Relaxed crystal structures

Cu6Ge (R-3m), relaxed in r2SCAN:
{"group": "R-3m", "cell": {"a": 4.075, "c": 17.517}, "sites": [["Cu", "6c", 0, 0, 0.1434], ["Cu", "6c", 0, 0, 0.2855], ["Cu", "6c", 0, 0, 0.4311], ["Ge", "3a", 0, 0, 0]]}

Pt4Cu3 (R-3m), relaxed in r2SCAN:
{"group": "R-3m", "cell": {"a": 2.721, "c": 45.431}, "sites": [["Cu", "3a", 0, 0, 0], ["Pt", "6c", 0, 0, 0.2866], ["Cu", "6c", 0, 0, 0.4269], ["Pt", "6c", 0, 0, 0.1399]]}

Ru4Pt3 (R-3m), relaxed in r2SCAN:
{"group": "R-3m", "cell": {"a": 2.734, "c": 46.547}, "sites": [["Pt", "3a", 0, 0, 0], ["Ru", "6c", 0, 0, 0.2842], ["Ru", "6c", 0, 0, 0.0923], ["Pt", "6c", 0, 0, 0.1927]]}

Ir5Pt2 (R-3m), relaxed in r2SCAN:
{"group": "R-3m", "cell": {"a": 2.734, "c": 47.095}, "sites": [["Ir", "3a", 0, 0, 0], ["Ir", "6c", 0, 0, 0.2862], ["Ir", "6c", 0, 0, 0.4265], ["Pt", "6c", 0, 0, 0.1416]]}

Rh5Pt2 (R-3m), relaxed in r2SCAN:
{"group": "R-3m", "cell": {"a": 2.711, "c": 46.817}, "sites": [["Rh", "3a", 0, 0, 0], ["Rh", "6c", 0, 0, 0.2867], ["Rh", "6c", 0, 0, 0.4259], ["Pt", "6c", 0, 0, 0.1412]]}

Ir5Pd2 (R-3m), relaxed in r2SCAN:
{"group": "R-3m", "cell": {"a": 2.727, "c": 46.816}, "sites": [["Ir", "3a", 0, 0, 0], ["Ir", "6c", 0, 0, 0.2859], ["Ir", "6c", 0, 0, 0.4272], ["Pd", "6c", 0, 0, 0.1421]]}

Ru5Pd2 (R-3m), relaxed in r2SCAN:
{"group": "R-3m", "cell": {"a": 2.717, "c": 45.731}, "sites": [["Ru", "3a", 0, 0, 0], ["Ru", "6c", 0, 0, 0.2858], ["Ru", "6c", 0, 0, 0.092], ["Pd", "6c", 0, 0, 0.1923]]}

Re5Pd2 (R-3m), relaxed in r2SCAN:
{"group": "R-3m", "cell": {"a": 2.76, "c": 46.86}, "sites": [["Re", "3a", 0, 0, 0], ["Re", "6c", 0, 0, 0.2851], ["Re", "6c", 0, 0, 0.0942], ["Pd", "6c", 0, 0, 0.1919]]}

Os5Pd2 (R-3m), relaxed in r2SCAN:
{"group": "R-3m", "cell": {"a": 2.741, "c": 46.124}, "sites": [["Os", "3a", 0, 0, 0], ["Os", "6c", 0, 0, 0.2856], ["Os", "6c", 0, 0, 0.0926], ["Pd", "6c", 0, 0, 0.1921]]}

Os2Ir3Pd2 (R-3m), relaxed in r2SCAN:
{"group": "R-3m", "cell": {"a": 2.727, "c": 46.709}, "sites": [["Ir", "3a", 0, 0, 0], ["Ir", "6c", 0, 0, 0.2849], ["Os", "6c", 0, 0, 0.4272], ["Pd", "6c", 0, 0, 0.1916]]}

Os2Ir3Pd2 (R-3m), no spin, relaxed in r2SCAN:
{"group": "R-3m", "cell": {"a": 2.737, "c": 46.433}, "sites": [["Ir", "3a", 0, 0, 0], ["Ir", "6c", 0, 0, 0.2851], ["Os", "6c", 0, 0, 0.0939], ["Pd", "6c", 0, 0, 0.1919]]}

Rh5Pd2 (R-3m), relaxed in PBEsol:
{"group": "R-3m", "cell": {"a": 2.69, "c": 46.2}, "sites": [["Rh", "3a", 0, 0, 0], ["Rh", "6c", 0, 0, 0.2863], ["Rh", "6c", 0, 0, 0.4268], ["Pd", "6c", 0, 0, 0.1419]]}

CoRh4Pd2 (R-3m), relaxed in PBEsol:
{"group": "R-3m", "cell": {"a": 2.671, "c": 45.638}, "sites": [["Co", "3a", 0, 0, 0], ["Rh", "6c", 0, 0, 0.2887], ["Rh", "6c", 0, 0, 0.4255], ["Pd", "6c", 0, 0, 0.1414]]}

RuRh4Pd2 (R-3m), relaxed in PBEsol:
{"group": "R-3m", "cell": {"a": 2.685, "c": 46.29}, "sites": [["Ru", "3a", 0, 0, 0], ["Rh", "6c", 0, 0, 0.2869], ["Rh", "6c", 0, 0, 0.4269], ["Pd", "6c", 0, 0, 0.1419]]}

Rh4Pd3 (R-3m), relaxed in PBEsol:
{"group": "R-3m", "cell": {"a": 2.703, "c": 46.272}, "sites": [["Pd", "3a", 0, 0, 0], ["Rh", "6c", 0, 0, 0.2851], ["Rh", "6c", 0, 0, 0.4272], ["Pd", "6c", 0, 0, 0.142]]}

Rh4Pd2Pt (R-3m), relaxed in PBEsol:
{"group": "R-3m", "cell": {"a": 2.707, "c": 46.379}, "sites": [["Pt", "3a", 0, 0, 0], ["Rh", "6c", 0, 0, 0.2847], ["Rh", "6c", 0, 0, 0.4275], ["Pd", "6c", 0, 0, 0.1421]]}

Rh4Pd2Pt (R-3m), relaxed in r2SCAN:
{"group": "R-3m", "cell": {"a": 2.725, "c": 46.658}, "sites": [["Pt", "3a", 0, 0, 0], ["Rh", "6c", 0, 0, 0.2848], ["Rh", "6c", 0, 0, 0.4273], ["Pd", "6c", 0, 0, 0.142]]}

Rh4Pd2Pt (R3m), relaxed in r2SCAN:
{"group": "R3m", "cell": {"a": 2.718, "c": 46.865}, "sites": [["Pt", "3a", 0, 0, 0], ["Rh", "3a", 0, 0, 0.7151], ["Rh", "3a", 0, 0, 0.4276], ["Rh", "3a", 0, 0, 0.1408], ["Rh", "3a", 0, 0, 0.8532], ["Pd", "3a", 0, 0, 0.5678], ["Pd", "3a", 0, 0, 0.2835]]}

Rh4Pd2Pt (R-3m), relaxed in r2SCAN:
{"group": "R-3m", "cell": {"a": 2.716, "c": 93.896}, "sites": [["Rh", "6c", 0, 0, 0.6783], ["Rh", "6c", 0, 0, 0.0349], ["Rh", "6c", 0, 0, 0.3914], ["Rh", "6c", 0, 0, 0.7476], ["Pt", "6c", 0, 0, 0.1051], ["Pd", "6c", 0, 0, 0.4633], ["Pd", "6c", 0, 0, 0.8211]]}
